Relaxed point defects in AlBO3 (R-3c)

Each is one defect in a periodic cell, named by the atoms that it adds and removes. Nearby atoms may have rearranged, and its site needn't be the most stable one. Unless it was free, the lattice is the bulk crystal's, which may come from another functional.

One interstitial Cl atom (Al22B22ClO66, charge -1), loosely relaxed in r2SCAN+rVV10:
111
Lattice="-2.2297 -1.2873 9.1368 -8.919 2.5747 -4.5684 2.2297 -9.0114 -4.5684" pbc="T T T"
Al -6.701 -3.88 -6.857
B -6.742 -6.431 -5.706
O -5.37 -6.412 -5.738
B -2.31 -6.392 -5.695
O -5.147 -3.767 -5.725
O -7.535 -2.596 -5.718
O -3.126 -7.479 -5.594
O -7.39 -5.218 -5.629
Al -4.482 -5.163 -4.581
Al -6.661 -1.269 -4.571
Cl -3.818 -1.398 -3.658
B -4.449 -7.75 -3.474
O -1.541 -5.099 -3.455
B -2.23 -3.905 -3.459
O -8.225 -1.213 -3.456
O -1.354 -7.744 -3.438
B 0.025 -7.737 -3.374
O -3.798 -6.531 -3.414
O 0.689 -6.526 -3.444
O -6.02 -5.075 -3.423
O -8.105 -3.896 -3.437
B -6.729 -3.893 -3.443
O -3.612 -3.946 -3.405
O -6.047 -2.704 -3.405
O -5.871 0.113 -3.356
O -8.26 1.181 -3.444
O 0.815 -8.849 -3.163
Al -6.718 -6.476 -2.322
Al -2.227 -6.478 -2.337
Al -6.766 1.318 -2.266
Al -4.51 -2.746 -2.128
O -3.785 0.269 -1.944
O -2.919 -7.821 -1.248
O -5.187 -6.387 -1.193
O -0.691 -6.379 -1.163
O -7.583 -5.201 -1.172
B -4.47 -5.222 -1.156
O -3.1 -5.212 -1.162
B 0.007 -5.19 -1.158
O -0.693 -4.01 -1.175
O -2.893 -2.616 -1.167
O -7.407 -2.535 -1.165
O -0.74 -1.427 -1.21
O -7.4 -0.134 -1.157
O -0.867 -9.04 -1.125
O -5.185 -4.047 -1.111
O -5.345 -1.395 -1.108
B -6.714 -1.333 -1.143
O -9.624 1.363 -1.13
B -2.104 -1.474 -0.963
O -2.563 -0.406 -0.399
Al -4.503 -7.705 -0.135
Al -4.349 -0.022 -0.145
Al -0.032 -7.752 -0.009
Al -6.736 -3.907 -0.01
Al -2.236 -3.937 -0.018
Al -8.917 -0.017 -0.027
Al -0.06 -0.033 -0.02
O 0.666 -9.134 1.141
O -6.026 -7.628 1.108
O -1.557 -7.642 1.119
B -6.718 -6.45 1.107
B -2.252 -6.455 1.106
O -8.093 -6.44 1.111
O -3.626 -6.424 1.083
O -6.025 -5.262 1.097
O -1.541 -5.268 1.116
O -8.249 -3.805 1.104
O -3.779 -3.823 1.098
B -8.921 -2.603 1.104
O -5.867 -2.628 1.097
B -4.483 -2.626 1.147
O -1.384 -2.6 1.097
B -0.004 -2.599 1.106
O -8.24 -1.408 1.089
O -5.992 0.071 1.083
O -8.07 1.268 1.094
O -3.819 -1.457 1.248
Al -2.341 -9.009 2.189
Al -4.468 -5.18 2.217
Al -6.68 -1.294 2.217
Al -2.228 -1.282 2.245
Al 0.006 -5.192 2.254
B -6.675 -3.866 3.335
O -5.283 -3.881 3.286
O -7.41 -2.689 3.294
O -2.832 -2.714 3.336
O -7.566 -0.013 3.33
O -0.759 -8.966 3.387
B -0.046 -7.78 3.39
O -3.15 -7.715 3.404
O -0.719 -6.576 3.392
O -5.177 -6.458 3.407
O -2.901 -5.09 3.371
B -2.178 -3.927 3.352
O -0.814 -3.914 3.38
O -9.593 -1.238 3.4
O -5.134 -1.224 3.354
B -8.936 -0.027 3.382
B -4.479 -0.013 3.377
O -9.632 1.166 3.398
Al -4.264 -2.605 4.371
Al -2.247 -6.478 4.533
O -5.981 0.073 5.379
O -3.735 -4.019 5.615
O -1.38 -5.182 5.668
O -1.538 -2.516 5.666
O -3.616 -1.334 5.672
B -2.239 -1.324 5.703
B -6.71 -0.924 6.006
Al -2.209 -3.929 6.8

One interstitial Cl atom (Al22B22ClO66, charge +1), loosely relaxed in r2SCAN+rVV10:
111
Lattice="-2.2297 -1.2873 9.1368 -8.919 2.5747 -4.5684 2.2297 -9.0114 -4.5684" pbc="T T T"
Al -6.792 -3.901 -6.948
O -5.332 -3.817 -5.882
B -6.776 -6.473 -5.776
O -5.393 -6.501 -5.816
B -2.257 -6.494 -5.775
O -7.437 -5.267 -5.751
O -2.95 -7.683 -5.73
O -7.623 -2.54 -5.736
Al -4.574 -5.289 -4.797
Al 2.216 -9.007 -4.571
Al -6.702 -1.298 -4.557
Cl -3.353 -3.433 -4.34
B -4.47 -7.701 -3.452
O 0.657 -6.557 -3.469
O -3.773 -6.495 -3.497
O -5.937 -5.031 -3.497
O -8.032 -3.846 -3.454
O -8.276 -1.208 -3.48
B -0.036 -7.752 -3.439
O -1.411 -7.741 -3.416
B -6.649 -3.843 -3.448
O -5.951 -2.654 -3.4
O -5.838 -0.018 -3.434
O -8.255 1.177 -3.436
O -1.458 -5.095 -3.345
O -3.736 -1.148 -3.285
B -1.745 -3.861 -2.738
O -3.277 -3.8 -2.716
Al -2.263 -6.48 -2.289
Al -6.672 -6.416 -2.316
Al -6.713 1.251 -2.337
Al -4.468 -2.492 -2.07
O -0.866 -3.967 -1.338
O -2.943 -7.854 -1.156
O -5.148 -6.359 -1.199
B -0.06 -5.178 -1.204
O -7.549 -5.138 -1.194
O -7.404 -2.48 -1.162
O -7.427 -0.1 -1.171
O -0.877 -9.034 -1.112
O -0.727 -6.36 -1.139
B -4.471 -5.165 -1.108
O -5.163 -3.961 -1.103
B -6.734 -1.282 -1.126
O -5.353 -1.26 -1.079
O -0.823 -1.263 -1.08
O -2.909 -0.057 -1.089
O -3.096 -5.218 -0.997
B -2.204 -1.241 -1.029
O -2.926 -2.396 -0.918
Al -4.466 -7.742 -0.024
Al -0.004 -7.714 0
Al -6.719 -3.876 -0.037
Al -8.937 0.001 -0.026
Al -4.479 0.007 0.034
Al -2.303 -3.857 0.11
B -6.728 -6.483 1.046
O -6.028 -5.309 1.005
O 0.719 -9.05 1.131
O -6.041 -7.682 1.064
O -1.533 -7.632 1.137
O -8.107 -6.463 1.078
O -3.61 -6.481 1.121
B -2.231 -6.452 1.124
O -1.556 -5.245 1.146
O -8.246 -3.778 1.106
B -8.922 -2.571 1.11
O -5.885 -2.554 1.1
B -0.034 -2.578 1.143
O -8.239 -1.371 1.123
O -8.073 1.312 1.099
O -3.814 -3.77 1.168
B -4.51 -2.573 1.177
O -1.411 -2.594 1.185
O -3.829 -1.377 1.223
O -6.018 0.115 1.151
O -1.574 0.07 1.154
Al -4.488 -5.238 2.155
Al -2.23 -8.991 2.315
Al -0.021 -5.159 2.275
Al -6.706 -1.276 2.275
Al -2.288 -1.307 2.312
O -5.519 -3.965 3.004
B -6.899 -3.897 3.148
O -5.22 -6.635 3.238
O -0.692 -8.914 3.419
O -3.11 -7.738 3.425
B -0.01 -7.72 3.4
O -0.711 -6.53 3.411
O -2.998 -5.079 3.425
O -0.907 -3.88 3.429
O -7.458 -2.676 3.381
O -0.759 -1.225 3.415
B -8.905 0.026 3.436
O -7.535 -0.002 3.413
O -9.608 1.205 3.399
B -2.29 -3.895 3.454
O -2.994 -2.703 3.497
O -9.598 -1.177 3.453
O -5.179 -1.24 3.497
B -4.483 -0.038 3.454
Al -2.269 -6.44 4.55
Al -4.389 -2.506 4.749
O -1.372 -5.134 5.704
O -1.489 -2.411 5.708
B -2.188 -1.225 5.727
O -6.005 -0.075 5.725
B -6.688 -1.268 5.754
O -3.566 -1.243 5.776
O -3.569 -3.88 5.904
Al -2.084 -3.717 6.868

One interstitial Cl atom (Al22B22ClO66, charge +3), loosely relaxed in r2SCAN+rVV10:
111
Lattice="-2.2297 -1.2873 9.1368 -8.919 2.5747 -4.5684 2.2297 -9.0114 -4.5684" pbc="T T T"
Al -6.647 -3.477 -6.906
Cl -6.472 -5.719 -6.617
O -5.205 -6.228 -5.848
O -2.94 -7.595 -5.73
B -2.235 -6.402 -5.711
O -5.158 -3.701 -5.725
O -7.55 -2.566 -5.67
O -7.486 -5.497 -5.194
B -7.611 -6.769 -4.723
Al -4.386 -5.027 -4.497
Al -6.672 -1.267 -4.547
O 0.683 -8.911 -3.462
B -4.454 -7.694 -3.481
O -3.776 -6.493 -3.461
O -5.798 -0.01 -3.465
O -1.362 -7.692 -3.439
B 0.007 -7.701 -3.444
O 0.759 -6.527 -3.393
O -5.973 -5.036 -3.376
O -1.515 -5.048 -3.424
O -8.09 -3.868 -3.398
B -6.695 -3.853 -3.391
O -3.577 -3.825 -3.403
B -2.194 -3.847 -3.416
O -6.004 -2.664 -3.426
O -8.219 -1.189 -3.427
O -3.751 -1.21 -3.445
B -8.905 0.002 -3.426
O -8.203 1.202 -3.447
Al -6.605 1.217 -2.375
Al -2.239 -6.416 -2.32
Al -8.915 -2.561 -2.273
Al -4.447 -2.554 -2.28
Al -6.57 -6.422 -2.194
O -2.887 -7.803 -1.158
O -0.691 -6.309 -1.178
B -8.901 -5.151 -1.166
O -7.515 -5.156 -1.162
O -7.363 -2.453 -1.159
B -6.671 -1.261 -1.169
O -5.298 -1.258 -1.161
B -2.242 -1.293 -1.157
O -0.854 -1.31 -1.176
O -7.369 -0.057 -1.179
O -0.834 -8.986 -1.118
O -5.098 -6.34 -1.115
B -4.416 -5.129 -1.127
O -3.047 -5.14 -1.146
B -0.016 -5.112 -1.136
O -5.119 -3.945 -1.144
O -0.688 -3.933 -1.128
O -2.921 -2.48 -1.139
O -2.915 -0.089 -1.142
Al -6.631 -3.818 -0.051
Al -4.386 -7.747 -0.021
Al -0.238 -7.525 0.048
Al -2.235 -3.846 0.007
Al -8.874 -0.098 -0.017
Al -4.456 0.021 -0.015
O -7.936 -6.512 0.888
B -6.521 -6.456 1.01
O -8.164 -3.695 1.049
O 0.704 -9.256 1.101
O -5.907 -7.659 1.105
O -5.969 -5.228 1.116
O -1.533 -5.237 1.142
O -3.759 -3.752 1.139
O -5.829 -2.557 1.124
B -4.455 -2.563 1.126
B -8.894 -2.515 1.08
O -3.774 -1.358 1.129
O -8.2 -1.343 1.13
O -5.997 0.129 1.116
O -8.08 1.344 1.053
O -1.591 -7.616 1.196
O -3.627 -6.415 1.155
B -2.269 -6.396 1.195
O -1.365 -2.561 1.151
Al -2.287 -1.332 2.237
Al -2.262 -9.014 2.311
Al -4.444 -5.119 2.292
Al -6.648 -1.263 2.266
O -9.572 1.174 3.346
O -0.658 -8.935 3.362
O -3.082 -7.72 3.439
O -5.136 -6.485 3.44
O -0.674 -6.54 3.431
O -2.911 -5.06 3.423
B -2.229 -3.866 3.426
O -0.845 -3.892 3.434
B -6.666 -3.804 3.422
O -5.3 -3.844 3.418
O -2.933 -2.679 3.418
O -7.379 -2.635 3.398
O -9.587 -1.204 3.425
O -5.129 -1.189 3.413
B -8.878 -0.024 3.381
O -7.505 0.012 3.384
B -4.449 0.001 3.413
O -0.802 -1.35 3.577
Al -2.227 -6.426 4.545
Al -4.46 -2.592 4.555
O -1.341 -5.175 5.72
O -3.738 -3.953 5.707
O -1.552 -2.581 5.744
B -6.646 -1.3 5.681
O -3.633 -1.318 5.736
O -5.966 -0.103 5.697
B -2.304 -1.47 5.792
Al -2.221 -3.914 6.865
Al -2.216 -1.36 8.972

One interstitial Cl atom (Al22B22ClO66, atomic moments summing to 0.9 μB), loosely relaxed in r2SCAN+rVV10:
111
Lattice="-2.2297 -1.2873 9.1368 -8.919 2.5747 -4.5684 2.2297 -9.0114 -4.5684" pbc="T T T"
Al -6.7 -3.882 -6.863
B -6.734 -6.439 -5.716
O -5.364 -6.417 -5.733
B -2.3 -6.373 -5.695
O -7.404 -5.239 -5.69
O -5.152 -3.774 -5.727
O -7.535 -2.601 -5.721
O -3.124 -7.466 -5.612
Al -4.483 -5.16 -4.582
Al -6.672 -1.283 -4.574
Cl -3.793 -1.359 -3.565
B -4.463 -7.744 -3.462
O -1.367 -7.748 -3.454
O 0.686 -6.538 -3.45
O -1.544 -5.095 -3.454
B -2.232 -3.901 -3.458
O -8.222 -1.213 -3.455
B 0.011 -7.737 -3.414
O -3.8 -6.533 -3.418
O -6.02 -5.077 -3.434
O -8.096 -3.894 -3.448
B -6.722 -3.892 -3.447
O -3.618 -3.93 -3.406
O -6.03 -2.703 -3.403
O -5.866 0.092 -3.353
O -8.254 1.179 -3.449
O 0.758 -8.899 -3.308
Al -6.72 -6.473 -2.323
Al -2.23 -6.471 -2.33
Al -6.77 1.318 -2.275
Al -4.539 -2.782 -2.125
O -3.82 0.361 -1.873
O -2.917 -7.827 -1.238
O -5.188 -6.394 -1.192
O -0.694 -6.379 -1.169
O -7.577 -5.2 -1.169
O -3.1 -5.218 -1.155
B 0.007 -5.191 -1.163
O -0.691 -4.009 -1.175
O -2.898 -2.646 -1.168
O -7.395 -2.532 -1.159
O -0.759 -1.426 -1.196
O -7.392 -0.13 -1.153
O -9.62 1.36 -1.152
O -0.857 -9.041 -1.146
B -4.47 -5.233 -1.143
O -5.193 -4.062 -1.094
O -5.332 -1.384 -1.107
B -6.71 -1.329 -1.142
B -2.111 -1.521 -1.007
O -2.656 -0.396 -0.564
Al -4.503 -7.705 -0.124
Al -0.022 -7.748 -0.026
Al -2.229 -3.952 -0.009
Al -6.738 -3.908 0.004
Al -8.916 -0.02 -0.025
Al -4.431 -0.029 -0.041
Al -0.013 -0.028 -0.029
O 0.67 -9.127 1.128
O -6.025 -7.632 1.111
O -1.55 -7.632 1.104
B -6.714 -6.451 1.114
O -8.092 -6.449 1.113
O -3.624 -6.426 1.087
B -2.25 -6.446 1.103
O -6.023 -5.262 1.108
O -1.535 -5.265 1.119
O -8.246 -3.803 1.119
O -3.778 -3.815 1.108
B -8.918 -2.602 1.11
O -5.862 -2.62 1.114
B -4.479 -2.621 1.146
O -1.385 -2.599 1.087
B -0.002 -2.601 1.103
O -8.236 -1.408 1.103
O -6.002 0.073 1.098
O -8.077 1.268 1.1
O -3.808 -1.442 1.216
Al -2.294 -8.955 2.188
Al -4.465 -5.172 2.226
Al -6.688 -1.304 2.241
Al -2.219 -1.293 2.245
Al 0.013 -5.192 2.255
B -6.678 -3.876 3.347
O -5.288 -3.878 3.32
O -2.823 -2.711 3.327
O -7.56 -0.02 3.348
O -0.751 -8.964 3.385
B -0.038 -7.774 3.393
O -3.141 -7.701 3.404
O -0.712 -6.573 3.394
O -5.173 -6.449 3.414
O -2.898 -5.085 3.373
B -2.169 -3.928 3.35
O -0.806 -3.911 3.382
O -7.393 -2.69 3.353
O -9.594 -1.241 3.401
O -5.127 -1.225 3.366
B -8.93 -0.034 3.384
B -4.469 -0.013 3.376
O -9.629 1.16 3.392
Al -4.251 -2.608 4.359
Al -2.241 -6.466 4.538
O -5.982 0.061 5.416
O -3.736 -4.014 5.62
O -1.377 -5.183 5.67
O -1.545 -2.511 5.666
O -3.619 -1.319 5.681
B -2.238 -1.315 5.701
B -6.719 -0.968 5.979
Al -2.203 -3.931 6.799

One interstitial Cl atom (Al22B22ClO66, charge +2, atomic moments summing to 0.9 μB), loosely relaxed in r2SCAN+rVV10:
111
Lattice="-2.2297 -1.2873 9.1368 -8.919 2.5747 -4.5684 2.2297 -9.0114 -4.5684" pbc="T T T"
Al -6.774 -3.889 -6.944
O -5.294 -3.799 -5.854
B -6.794 -6.479 -5.801
O -5.411 -6.522 -5.847
B -2.26 -6.489 -5.777
O -7.43 -5.261 -5.757
O -2.955 -7.673 -5.735
O -7.62 -2.542 -5.737
Al -4.648 -5.354 -4.795
Al -6.714 -1.3 -4.562
Cl -3.347 -3.664 -4.239
B -0.023 -7.747 -3.451
O 0.668 -6.553 -3.47
O -3.779 -6.495 -3.492
O -5.952 -5.043 -3.485
O -8.036 -3.841 -3.451
O -8.275 -1.208 -3.487
O -8.245 1.176 -3.452
B -4.475 -7.706 -3.449
O -1.402 -7.741 -3.436
B -6.658 -3.849 -3.44
O -5.941 -2.666 -3.398
O -3.734 -1.213 -3.366
O -5.829 -0.038 -3.439
O -1.438 -5.11 -3.333
B -1.649 -3.876 -2.697
O -3.244 -3.826 -2.646
Al -6.707 1.241 -2.35
Al -2.245 -6.509 -2.309
Al -6.693 -6.424 -2.309
Al -4.504 -2.474 -2.061
O -0.865 -3.96 -1.347
O -2.944 -7.836 -1.161
O -5.168 -6.357 -1.178
B -0.054 -5.184 -1.206
O -7.551 -5.138 -1.183
O -7.405 -2.481 -1.155
O -7.431 -0.096 -1.179
O -0.876 -9.021 -1.128
O -0.732 -6.357 -1.137
B -4.515 -5.162 -1.097
O -5.18 -3.952 -1.095
B -6.746 -1.279 -1.12
O -5.363 -1.257 -1.064
O -0.829 -1.261 -1.099
B -2.207 -1.241 -1.051
O -2.924 -0.066 -1.124
O -3.117 -5.197 -1.023
O -2.937 -2.398 -0.93
Al -4.469 -7.751 -0.024
Al -0.003 -7.711 -0.003
Al -6.738 -3.875 -0.019
Al -8.937 0.007 -0.038
Al -4.48 0.012 0.026
Al -2.301 -3.833 0.135
O 0.709 -9.044 1.125
O -6.03 -7.67 1.071
O -1.538 -7.628 1.131
O -8.094 -6.451 1.086
B -6.717 -6.469 1.069
O -3.61 -6.46 1.094
B -2.226 -6.447 1.117
O -6.022 -5.278 1.065
O -1.56 -5.237 1.135
O -8.253 -3.771 1.114
B -8.922 -2.561 1.113
B -0.028 -2.575 1.135
O -8.237 -1.36 1.121
O -6.019 0.114 1.148
O -1.568 0.072 1.137
O -8.076 1.316 1.098
O -3.818 -3.771 1.185
O -5.886 -2.581 1.16
B -4.509 -2.57 1.19
O -1.406 -2.585 1.176
O -3.83 -1.376 1.208
Al -4.475 -5.224 2.175
Al -2.232 -8.993 2.3
Al -0.02 -5.155 2.275
Al -6.716 -1.261 2.275
Al -2.286 -1.299 2.295
O -5.236 -6.622 3.234
B -6.88 -3.874 3.225
O -5.461 -3.908 3.205
O -0.699 -8.914 3.413
O -3.117 -7.726 3.413
B -0.013 -7.721 3.399
O -0.711 -6.528 3.405
O -2.999 -5.074 3.43
B -2.283 -3.889 3.447
O -0.903 -3.881 3.422
O -7.457 -2.662 3.391
O -9.599 -1.176 3.446
O -0.773 -1.226 3.402
B -8.908 0.026 3.437
O -7.538 0.002 3.415
B -4.481 -0.02 3.439
O -9.613 1.205 3.398
O -2.983 -2.694 3.473
O -5.176 -1.22 3.47
Al -2.25 -6.441 4.544
Al -0.009 -10.289 4.561
Al -4.384 -2.48 4.679
O -1.372 -5.123 5.703
O -1.487 -2.402 5.689
B -6.68 -1.301 5.718
B -2.194 -1.22 5.707
O -6.003 -0.104 5.713
O -3.572 -1.243 5.752
O -3.58 -3.894 5.88
Al -2.073 -3.683 6.845
